Relaxed crystal structures

YAu4P2F (Cmmm), relaxed in r2SCAN+rVV10:
{"group": "Cmmm", "cell": {"a": 4.228, "b": 19.519, "c": 4.426}, "sites": [["Y", "2a", 0, 0, 0], ["Au", "4i", 0, 0.2957, 0], ["Au", "4j", 0, 0.111, 0.5], ["P", "4i", 0, 0.1501, 0], ["F", "2b", 0.5, 0, 0]]}

YAu4P2F (P21/m), relaxed in r2SCAN+rVV10:
{"group": "P2_1/m", "cell": {"a": 4.104, "b": 3.911, "c": 17.863, "beta": 93.35}, "sites": [["Y", "2e", 0.2941, 0.25, 0.0817], ["F", "2e", 0.7585, 0.25, -0.0016], ["P", "2e", 0.5365, 0.75, 0.1869], ["P", "2e", 0.8184, 0.25, 0.1858], ["Au", "2e", 0.4392, 0.75, 0.3193], ["Au", "2e", 0.9501, 0.25, 0.3204], ["Au", "2e", 0.9832, 0.75, 0.4397], ["Au", "2e", 0.4826, 0.25, 0.4393]]}

YAu4P2F (Cmmm), relaxed in r2SCAN+rVV10:
{"group": "Cmmm", "cell": {"a": 4.189, "b": 16.689, "c": 4.39}, "sites": [["Y", "2a", 0, 0, 0], ["F", "2d", 0, 0, 0.5], ["P", "4i", 0, 0.3832, 0], ["Au", "4i", 0, 0.1923, 0], ["Au", "4j", 0, 0.3257, 0.5]]}

YAu4P2F (P1), relaxed in r2SCAN+rVV10:
{"group": "P1", "cell": {"a": 5.798, "b": 4.501, "c": 53.974, "alpha": 86.13, "beta": 86.92, "gamma": 109.2}, "sites": [["P", "1a", 0.172, 0.18, 0.0343], ["P", "1a", 0.8234, 0.799, 0.0348], ["P", "1a", 0.2154, 0.2662, 0.9663], ["P", "1a", 0.8717, 0.8624, 0.9672], ["P", "1a", 0.2101, 0.5116, 0.0005], ["P", "1a", 0.8344, 0.5447, 0.0013], ["Au", "1a", 0.5005, -0.0066, 0.0313], ["Au", "1a", 0.5338, 0.0463, 0.9705], ["Au", "1a", 0.2201, 0.4467, 0.0704], ["Au", "1a", 0.7204, 0.4474, 0.0707], ["P", "1a", 0.6162, 0.0925, 0.1064], ["P", "1a", 0.2681, 0.7138, 0.1065], ["P", "1a", 0.5686, 0.0204, 0.1727], ["P", "1a", 0.2202, 0.6416, 0.1731], ["P", "1a", 0.6062, 0.3539, 0.1395], ["P", "1a", 0.2287, 0.3791, 0.1399], ["Au", "1a", -0.0598, -0.0995, 0.1094], ["Au", "1a", -0.1004, -0.1606, 0.17], ["Au", "1a", 0.1172, 0.2984, 0.2095], ["Au", "1a", 0.6174, 0.298, 0.2081], ["P", "1a", 0.0068, -0.0606, 0.2451], ["P", "1a", 0.6584, 0.561, 0.2442], ["P", "1a", 0.5702, 0.4201, 0.3129], ["P", "1a", 0.9177, 0.8313, 0.3128], ["P", "1a", -0.0318, 0.1711, 0.2792], ["P", "1a", 0.5988, 0.2115, 0.2771], ["Au", "1a", 0.3356, -0.2434, 0.2482], ["Au", "1a", 0.2396, -0.387, 0.3071], ["Y", "1a", 0.325, -0.1065, 0.3543], ["Au", "1a", -0.0818, 0.1671, 0.347], ["Au", "1a", 0.6765, 0.5454, 0.3674], ["Au", "1a", 0.2225, 0.2929, 0.3908], ["Au", "1a", 0.6794, 0.0351, 0.398], ["Au", "1a", -0.0493, 0.6476, 0.4101], ["Au", "1a", 0.3632, 0.7982, 0.4382], ["Au", "1a", 0.5984, 0.3951, 0.4554], ["Y", "1a", 0.0047, 0.1252, 0.4454], ["Au", "1a", 0.2633, 0.1882, 0.4976], ["Au", "1a", 0.6696, -0.0886, 0.4912], ["Au", "1a", 0.0172, 0.5944, 0.4831], ["Au", "1a", 0.2915, 0.6755, 0.5282], ["Y", "1a", 0.6971, 0.3756, 0.5309], ["Au", "1a", 0.0679, 0.0638, 0.5491], ["Au", "1a", 0.3729, 0.1908, 0.5914], ["Au", "1a", 0.5823, -0.2021, 0.5679], ["Au", "1a", 0.0236, 0.5232, 0.5797], ["Y", "1a", 0.2741, 0.6339, 0.6306], ["Au", "1a", 0.6711, 0.3279, 0.6304], ["Au", "1a", -0.1214, -0.0628, 0.6072], ["Au", "1a", 0.3108, 0.1016, 0.6693], ["Au", "1a", 0.7866, -0.1458, 0.6582], ["Au", "1a", -0.0427, 0.4112, 0.6798], ["Au", "1a", 0.4164, 0.6298, 0.6992], ["Au", "1a", 0.598, 0.1913, 0.7211], ["Y", "1a", -0.0223, -0.1189, 0.7171], ["Au", "1a", 0.2354, -0.0175, 0.7618], ["Au", "1a", 0.5365, -0.3732, 0.7547], ["Au", "1a", 0.9438, 0.3612, 0.7569], ["Y", "1a", 0.7828, 0.7679, 0.8022], ["F", "1a", 1.11, 1.1493, 0.8086], ["F", "1a", 0.4405, 0.6356, 0.8265], ["F", "1a", 0.6552, 0.2167, 0.8101], ["Y", "1a", 0.3146, 1.0414, 0.8384], ["F", "1a", 0.5584, 1.3085, 0.8622], ["F", "1a", 0.0687, 0.1982, 0.8609], ["F", "1a", 0.951, 0.6639, 0.8383], ["Y", "1a", 0.8682, 0.4287, 0.8826], ["F", "1a", 0.2549, 0.7438, 0.88], ["F", "1a", 0.4557, 0.2433, 0.9098], ["F", "1a", 0.7278, 0.8661, 0.8905], ["Y", "1a", 0.4181, 0.7194, 0.9189], ["Au", "1a", -0.0835, 0.5042, 0.9356]]}

YAu4P2F (Pmmn), relaxed in r2SCAN+rVV10:
{"group": "Pmmn", "origin": 2, "cell": {"a": 5.556, "b": 5.755, "c": 20.97}, "sites": [["F", "4c", 0, 0, 0], ["Y", "2a", 0.25, 0.25, 0.0407], ["Y", "2a", 0.75, 0.75, 0.2976], ["Au", "8g", 0.4985, 0.4979, 0.179], ["Au", "8g", 0.4969, 0.4969, 0.4041], ["P", "2b", 0.75, 0.25, 0.1141], ["P", "2b", 0.25, 0.75, 0.2463], ["P", "2b", 0.75, 0.25, 0.3322], ["P", "2b", 0.25, 0.75, 0.4688]]}

YAu4P2F (C2/m), relaxed in r2SCAN+rVV10:
{"group": "C2/m", "cell": {"a": 16.256, "b": 5.538, "c": 7.066, "beta": 96.39}, "sites": [["Au", "8j", 0.1295, 0.2508, 0.0907], ["Au", "8j", 0.9729, 0.2536, 0.2804], ["P", "4i", 0.1527, 0.5, 0.8163], ["P", "4i", 0.0927, 0, 0.3487], ["Y", "4i", 0.2044, 0, 0.6955], ["F", "4f", 0.25, 0.25, 0.5]]}

YAu4P2F (Pm), relaxed in r2SCAN+rVV10:
{"group": "Pm", "cell": {"a": 4.184, "b": 3.786, "c": 81.896, "beta": 90.14}, "sites": [["Y", "1a", 0, 0, 0], ["P", "1b", 0.4951, 0.5, -0.0005], ["Y", "1b", 0.4871, 0.5, 0.0342], ["P", "1a", -0.0128, 0, 0.0341], ["Y", "1a", -0.0122, 0, 0.0687], ["P", "1b", 0.4874, 0.5, 0.0685], ["Y", "1b", 0.4892, 0.5, 0.1031], ["P", "1a", -0.0108, 0, 0.1033], ["Y", "1a", -0.008, 0, 0.138], ["P", "1b", 0.4913, 0.5, 0.1376], ["Y", "1b", 0.4927, 0.5, 0.1718], ["P", "1a", -0.0093, 0, 0.1735], ["F", "1b", 0.408, 0.5, 0.1984], ["Y", "1a", 0.204, 0, 0.2116], ["F", "1a", 0.702, 0, 0.2167], ["F", "1b", 0.1186, 0.5, 0.2245], ["F", "1a", 0.2328, 0, 0.2414], ["Y", "1b", 0.1573, 0.5, 0.2542], ["F", "1b", 0.6616, 0.5, 0.2492], ["F", "1a", 0.015, 0, 0.2703], ["F", "1b", 0.384, 0.5, 0.2795], ["Y", "1a", 0.24, 0, 0.2958], ["F", "1a", 0.7382, 0, 0.3018], ["F", "1b", 0.2141, 0.5, 0.3088], ["P", "1a", 0.3515, 0, 0.3398], ["P", "1b", 0.6888, 0.5, 0.34], ["P", "1b", 0.8497, 0.5, 0.3658], ["P", "1a", 0.1856, 0, 0.3656], ["P", "1b", 0.3578, 0.5, 0.4018], ["P", "1a", 0.6919, 0, 0.4018], ["P", "1a", 0.8598, 0, 0.4276], ["P", "1b", 0.1923, 0.5, 0.4276], ["P", "1a", 0.3673, 0, 0.4626], ["P", "1b", 0.6874, 0.5, 0.4627], ["P", "1b", 0.877, 0.5, 0.4882], ["P", "1a", 0.1804, 0, 0.4882], ["Au", "1a", 0.284, 0, 0.5177], ["Au", "1b", 0.7789, 0.5, 0.5178], ["Au", "1b", 0.2834, 0.5, 0.5441], ["Au", "1a", 0.7827, 0, 0.5441], ["Au", "1a", 0.2853, 0, 0.5707], ["Au", "1b", 0.786, 0.5, 0.5707], ["Au", "1b", 0.2888, 0.5, 0.5971], ["Au", "1a", 0.7883, 0, 0.5971], ["Au", "1a", 0.2917, 0, 0.6236], ["Au", "1b", 0.7916, 0.5, 0.6235], ["Au", "1b", 0.2945, 0.5, 0.65], ["Au", "1a", 0.7949, 0, 0.65], ["Au", "1a", 0.2976, 0, 0.6764], ["Au", "1b", 0.7976, 0.5, 0.6764], ["Au", "1b", 0.3005, 0.5, 0.7029], ["Au", "1a", 0.8006, 0, 0.7028], ["Au", "1a", 0.3034, 0, 0.7293], ["Au", "1b", 0.8035, 0.5, 0.7292], ["Au", "1b", 0.3065, 0.5, 0.7557], ["Au", "1a", 0.8063, 0, 0.7556], ["Au", "1a", 0.3092, 0, 0.7821], ["Au", "1b", 0.8095, 0.5, 0.7821], ["Au", "1b", 0.3124, 0.5, 0.8085], ["Au", "1a", 0.8124, 0, 0.8085], ["Au", "1a", 0.3156, 0, 0.835], ["Au", "1b", 0.8151, 0.5, 0.8349], ["Au", "1b", 0.3178, 0.5, 0.8614], ["Au", "1a", 0.8188, 0, 0.8613], ["Au", "1a", 0.3218, 0, 0.888], ["Au", "1b", 0.8207, 0.5, 0.8877], ["Au", "1b", 0.3239, 0.5, 0.9147], ["Au", "1a", 0.824, 0, 0.9138], ["Au", "1a", 0.3259, 0, 0.9416], ["Au", "1b", 0.8264, 0.5, 0.9399], ["Au", "1b", 0.3297, 0.5, 0.9708], ["Au", "1a", 0.8272, 0, 0.9654]]}

YAu4P2F (P1), relaxed in r2SCAN+rVV10:
{"group": "P1", "cell": {"a": 4.204, "b": 7.952, "c": 43.582, "alpha": 88.24, "beta": 94.62, "gamma": 91.99}, "sites": [["Y", "1a", 0.5, 0.25, 0], ["Y", "1a", 0.5006, 0.7499, 0], ["P", "1a", -0.0077, 0.0011, 0.0025], ["P", "1a", -0.0067, 0.5009, 0.0023], ["Y", "1a", 0.0688, -0.0104, 0.0663], ["Y", "1a", 0.069, 0.4899, 0.0662], ["P", "1a", 0.5654, 0.2403, 0.0649], ["P", "1a", 0.5655, 0.74, 0.0648], ["Y", "1a", 0.6203, 0.2303, 0.1289], ["Y", "1a", 0.6211, 0.7298, 0.129], ["P", "1a", 0.1211, -0.0211, 0.1322], ["P", "1a", 0.1209, 0.4796, 0.1325], ["F", "1a", 0.5541, 0.2236, 0.1782], ["F", "1a", 0.5731, 0.7256, 0.1785], ["Y", "1a", 0.3727, -0.0287, 0.201], ["Y", "1a", 0.3555, 0.4727, 0.202], ["F", "1a", 0.8784, -0.0228, 0.2107], ["F", "1a", 0.8588, 0.462, 0.2112], ["F", "1a", 0.2904, 0.2199, 0.2252], ["F", "1a", 0.2813, 0.7169, 0.2236], ["F", "1a", 0.4239, -0.0332, 0.2554], ["F", "1a", 0.3486, 0.4618, 0.2604], ["Y", "1a", 0.324, 0.2, 0.2782], ["Y", "1a", 0.3443, 0.7159, 0.2776], ["F", "1a", 0.8258, 0.2491, 0.2723], ["F", "1a", 0.8321, 0.7074, 0.2622], ["P", "1a", 0.1685, 0.6515, 0.3712], ["P", "1a", -0.1419, 0.133, 0.3573], ["P", "1a", 0.1283, 0.2237, 0.3984], ["P", "1a", -0.0985, 0.5839, 0.3276], ["P", "1a", 0.4503, 0.4305, 0.3846], ["P", "1a", 0.5997, 0.3554, 0.3394], ["Au", "1a", 0.5361, 0.8876, 0.3677], ["Au", "1a", 0.0614, -0.0536, 0.3203], ["Au", "1a", -0.0744, 0.7058, 0.4161], ["Au", "1a", -0.1354, 0.3202, 0.4395], ["Au", "1a", 0.384, 1.0134, 0.4277], ["P", "1a", -0.0947, 0.8976, 0.4986], ["P", "1a", 0.6023, 0.3718, 0.4833], ["P", "1a", -0.1145, 0.4448, 0.5263], ["P", "1a", 0.6473, 0.8036, 0.4563], ["P", "1a", 0.1822, 0.6724, 0.5148], ["P", "1a", 0.324, 0.594, 0.4691], ["Au", "1a", 0.2483, 0.135, 0.4892], ["Au", "1a", 0.6296, 0.9999, 0.5403], ["Au", "1a", 0.5767, 0.5674, 0.5616], ["Au", "1a", 0.1792, 0.232, 0.5552], ["Au", "1a", 0.1369, 0.8229, 0.5684], ["Au", "1a", 0.1573, 1.0638, 0.6111], ["Au", "1a", 0.1598, 0.5401, 0.6095], ["Au", "1a", 0.6607, 0.2974, 0.6053], ["Au", "1a", 0.6659, 0.8052, 0.6111], ["Au", "1a", 0.6985, 1.0504, 0.6572], ["Au", "1a", 0.7034, 0.5408, 0.6564], ["Au", "1a", 0.1985, 0.2975, 0.6576], ["Au", "1a", 0.2003, 0.7958, 0.6573], ["Au", "1a", 0.241, 1.0395, 0.7052], ["Au", "1a", 0.2406, 0.5398, 0.7047], ["Au", "1a", 0.7378, 0.2899, 0.705], ["Au", "1a", 0.7388, 0.7887, 0.704], ["Au", "1a", 0.7806, 1.0316, 0.7519], ["Au", "1a", 0.7799, 0.5336, 0.752], ["Au", "1a", 0.2783, 0.2841, 0.7528], ["Au", "1a", 0.2798, 0.7819, 0.7524], ["Au", "1a", 0.3201, 1.0259, 0.8001], ["Au", "1a", 0.3206, 0.5264, 0.8003], ["Au", "1a", 0.8191, 0.2752, 0.7993], ["Au", "1a", 0.8193, 0.7767, 0.7994], ["Au", "1a", 0.8622, 1.0194, 0.8476], ["Au", "1a", 0.8628, 0.5185, 0.8474], ["Au", "1a", 0.36, 0.2694, 0.8471], ["Au", "1a", 0.3602, 0.7698, 0.8471], ["Au", "1a", 0.4112, 0.0133, 0.8928], ["Au", "1a", 0.4124, 0.5138, 0.8927], ["Au", "1a", 0.9227, 0.2623, 0.902], ["Au", "1a", 0.9242, 0.7594, 0.902], ["P", "1a", 0.4599, 0.2582, 0.9319], ["P", "1a", 0.4636, 0.7613, 0.932], ["Au", "1a", 1.1543, 0.0019, 0.9521], ["Au", "1a", 1.1589, 0.5022, 0.9519]]}

YAu4P2F (Pmmn), relaxed in r2SCAN+rVV10:
{"group": "Pmmn", "origin": 2, "cell": {"a": 15.806, "b": 3.746, "c": 10.164}, "sites": [["Y", "4f", 0.1055, 0.25, 0.0303], ["F", "4f", 0.9747, 0.25, -0.065], ["P", "4f", 0.1834, 0.75, 0.1958], ["P", "4f", 0.1811, 0.75, 0.8449], ["Au", "2a", 0.25, 0.25, 0.4145], ["Au", "4f", 0.116, 0.75, 0.4023], ["Au", "4f", -0.0123, 0.25, 0.3845], ["Au", "4f", 0.8801, 0.75, 0.2846], ["Au", "2b", 0.75, 0.25, 0.3922]]}

YAu4P2F (Pm), relaxed in r2SCAN+rVV10:
{"group": "Pm", "cell": {"a": 4.227, "b": 3.736, "c": 82.607, "beta": 88.92}, "sites": [["Y", "1a", 0, 0, 0], ["P", "1b", 0.5047, 0.5, -0.0004], ["Y", "1b", 0.5019, 0.5, 0.0339], ["P", "1a", 0.0019, 0, 0.0338], ["Y", "1a", -0.0097, 0, 0.068], ["P", "1b", 0.4907, 0.5, 0.068], ["Y", "1b", 0.4786, 0.5, 0.1022], ["P", "1a", 0.9782, 0, 0.1023], ["Y", "1a", 0.9669, 0, 0.1364], ["P", "1b", 0.4669, 0.5, 0.1365], ["Y", "1b", 0.4687, 0.5, 0.1702], ["P", "1a", 0.964, 0, 0.1707], ["Au", "1a", 0.7908, 0, 0.1992], ["Au", "1b", 0.2864, 0.5, 0.2046], ["Au", "1b", 0.7762, 0.5, 0.228], ["Au", "1a", 0.275, 0, 0.2301], ["Au", "1a", 0.7622, 0, 0.2549], ["Au", "1b", 0.2623, 0.5, 0.256], ["Au", "1b", 0.7473, 0.5, 0.2816], ["Au", "1a", 0.2457, 0, 0.282], ["Au", "1a", 0.7287, 0, 0.3081], ["Au", "1b", 0.2294, 0.5, 0.3082], ["Au", "1b", 0.7116, 0.5, 0.3344], ["Au", "1a", 0.212, 0, 0.3345], ["Au", "1a", 0.696, 0, 0.3609], ["Au", "1b", 0.1947, 0.5, 0.3609], ["Au", "1b", 0.683, 0.5, 0.3871], ["Au", "1a", 0.1807, 0, 0.3872], ["P", "1a", 0.2683, 0, 0.4167], ["P", "1b", 0.5766, 0.5, 0.4165], ["P", "1b", 0.7514, 0.5, 0.4419], ["P", "1a", 0.0736, 0, 0.4422], ["F", "1b", 0.2036, 0.5, 0.4728], ["Y", "1a", 0.173, 0, 0.4866], ["F", "1a", 0.675, 0, 0.4823], ["F", "1b", 0.0442, 0.5, 0.5018], ["F", "1a", 0.3371, 0, 0.5139], ["Y", "1b", 0.2099, 0.5, 0.5285], ["F", "1b", 0.71, 0.5, 0.5283], ["F", "1a", 0.0801, 0, 0.5432], ["F", "1b", 0.3795, 0.5, 0.5551], ["Y", "1a", 0.2459, 0, 0.5703], ["F", "1a", 0.7428, 0, 0.5747], ["F", "1b", 0.2013, 0.5, 0.584], ["P", "1a", 0.0944, 0, 0.6147], ["P", "1b", 0.7597, 0.5, 0.6148], ["P", "1b", 0.5862, 0.5, 0.6403], ["P", "1a", 0.2534, 0, 0.6402], ["P", "1b", 0.065, 0.5, 0.6756], ["P", "1a", 0.7435, 0, 0.6757], ["P", "1a", 0.5481, 0, 0.7011], ["P", "1b", 0.2421, 0.5, 0.701], ["Au", "1a", 0.6322, 0, 0.7305], ["Au", "1b", 0.1279, 0.5, 0.7304], ["Au", "1b", 0.6355, 0.5, 0.7567], ["Au", "1a", 0.1342, 0, 0.7566], ["Au", "1a", 0.6432, 0, 0.7832], ["Au", "1b", 0.1439, 0.5, 0.7831], ["Au", "1b", 0.6533, 0.5, 0.8095], ["Au", "1a", 0.1529, 0, 0.8094], ["Au", "1a", 0.6641, 0, 0.8358], ["Au", "1b", 0.1643, 0.5, 0.8357], ["Au", "1b", 0.6746, 0.5, 0.8622], ["Au", "1a", 0.1737, 0, 0.8621], ["Au", "1a", 0.6822, 0, 0.8886], ["Au", "1b", 0.1823, 0.5, 0.8883], ["Au", "1b", 0.6875, 0.5, 0.9154], ["Au", "1a", 0.1867, 0, 0.9143], ["Au", "1a", 0.6862, 0, 0.9422], ["Au", "1b", 0.1856, 0.5, 0.9401], ["Au", "1b", 0.6754, 0.5, 0.9711], ["Au", "1a", 0.1791, 0, 0.9656]]}

YAu4P2F (Cmce), relaxed in r2SCAN+rVV10:
{"group": "Cmce", "cell": {"a": 7.851, "b": 12.997, "c": 12.139}, "sites": [["Y", "8f", 0, 0.1984, 0.2433], ["Au", "8f", 0, 0.0757, 0.6603], ["Au", "8f", 0, 0.1674, 0.9482], ["Au", "16g", 0.2489, 0.0748, 0.4082], ["P", "8f", 0, 0.0127, 0.8434], ["P", "8f", 0, 0.1556, 0.4855], ["F", "8e", 0.25, 0.2646, 0.25]]}
